Relaxed crystal structures

MnCoAl4 (F222), relaxed in r2SCAN:
{"group": "F222", "cell": {"a": 7.761, "b": 4.634, "c": 8.564}, "sites": [["Mn", "4a", 0, 0, 0], ["Co", "4c", 0.25, 0.25, 0.25], ["Al", "8e", 0.3271, 0, 0], ["Al", "8j", 0.5748, 0.25, 0.25]]}

TcCoAl4 (F222), relaxed in r2SCAN:
{"group": "F222", "cell": {"a": 7.894, "b": 4.701, "c": 8.696}, "sites": [["Tc", "4a", 0, 0, 0], ["Co", "4c", 0.25, 0.25, 0.25], ["Al", "8e", 0.3286, 0, 0], ["Al", "8j", 0.5765, 0.25, 0.25]]}

TcCoAl4 (P4/mmm), relaxed in r2SCAN:
{"group": "P4/mmm", "cell": {"a": 3.12, "c": 8.353}, "sites": [["Tc", "1a", 0, 0, 0], ["Co", "1d", 0.5, 0.5, 0.5], ["Al", "2g", 0, 0, 0.3454], ["Al", "2h", 0.5, 0.5, 0.1605]]}

TcCoAl4 (Cmmm), relaxed in r2SCAN:
{"group": "Cmmm", "cell": {"a": 8.521, "b": 4.344, "c": 4.34}, "sites": [["Tc", "2a", 0, 0, 0], ["Co", "2c", 0.5, 0, 0.5], ["Al", "4g", 0.3415, 0, 0], ["Al", "4h", 0.1554, 0, 0.5]]}

TcFeAl4 (F222), relaxed in r2SCAN:
{"group": "F222", "cell": {"a": 7.971, "b": 4.735, "c": 8.736}, "sites": [["Tc", "4a", 0, 0, 0], ["Fe", "4c", 0.25, 0.25, 0.25], ["Al", "8e", 0.3284, 0, 0], ["Al", "8j", 0.5768, 0.25, 0.25]]}

TcCoAl4 (P6222), relaxed in r2SCAN:
{"group": "P6_222", "cell": {"a": 4.62, "c": 13.123}, "sites": [["Tc", "3c", 0.5, 0, 0], ["Co", "3d", 0.5, 0, 0.5], ["Al", "6i", 0.1715, 0.343, 0], ["Al", "6j", 0.1694, 0.3388, 0.5]]}

HfZrAl4 (P63mc), relaxed in r2SCAN:
{"group": "P6_3mc", "cell": {"a": 5.258, "c": 8.687}, "sites": [["Zr", "2b", "1/3", "2/3", 0.064], ["Hf", "2b", "1/3", "2/3", 0.4351], ["Al", "2a", 0, 0, -0.0007], ["Al", "6c", 0.8292, 0.1708, 0.2497]]}

MoAl5 (R-3c), relaxed in r2SCAN:
{"group": "R-3c", "cell": {"a": 4.904, "c": 26.192}, "sites": [["Mo", "6b", 0, 0, 0], ["Al", "12c", 0, 0, 0.169], ["Al", "18e", 0.344, 0, 0.25]]}

HfTaAl4 (P63mc), relaxed in r2SCAN:
{"group": "P6_3mc", "cell": {"a": 5.155, "c": 8.475}, "sites": [["Ta", "2b", "1/3", "2/3", 0.064], ["Hf", "2b", "1/3", "2/3", 0.4397], ["Al", "2a", 0, 0, 0.0004], ["Al", "6c", 0.8292, 0.1708, 0.2508]]}

MoGaAl4 (P6322), no spin, relaxed in r2SCAN:
{"group": "P6_322", "cell": {"a": 4.881, "c": 26.463}, "sites": [["Ga", "6g", 0.3407, 0, 0], ["Mo", "4f", "1/3", "2/3", 0.0832], ["Al", "4f", "2/3", "1/3", 0.0835], ["Al", "4e", 0, 0, 0.0831], ["Al", "12i", 0.6628, -0.0006, 0.1667], ["Mo", "2d", "2/3", "1/3", 0.25], ["Al", "2c", "1/3", "2/3", 0.25], ["Al", "2b", 0, 0, 0.25]]}

TiCuAl4 (P4/nmm), relaxed in r2SCAN:
{"group": "P4/nmm", "origin": 1, "cell": {"a": 3.917, "c": 11.508}, "sites": [["Al", "2a", 0, 0, 0], ["Ti", "2c", 0, 0.5, 0.1867], ["Al", "2c", 0, 0.5, 0.8231], ["Al", "4f", 0, 0, 0.3573], ["Cu", "2c", 0, 0.5, 0.4947]]}
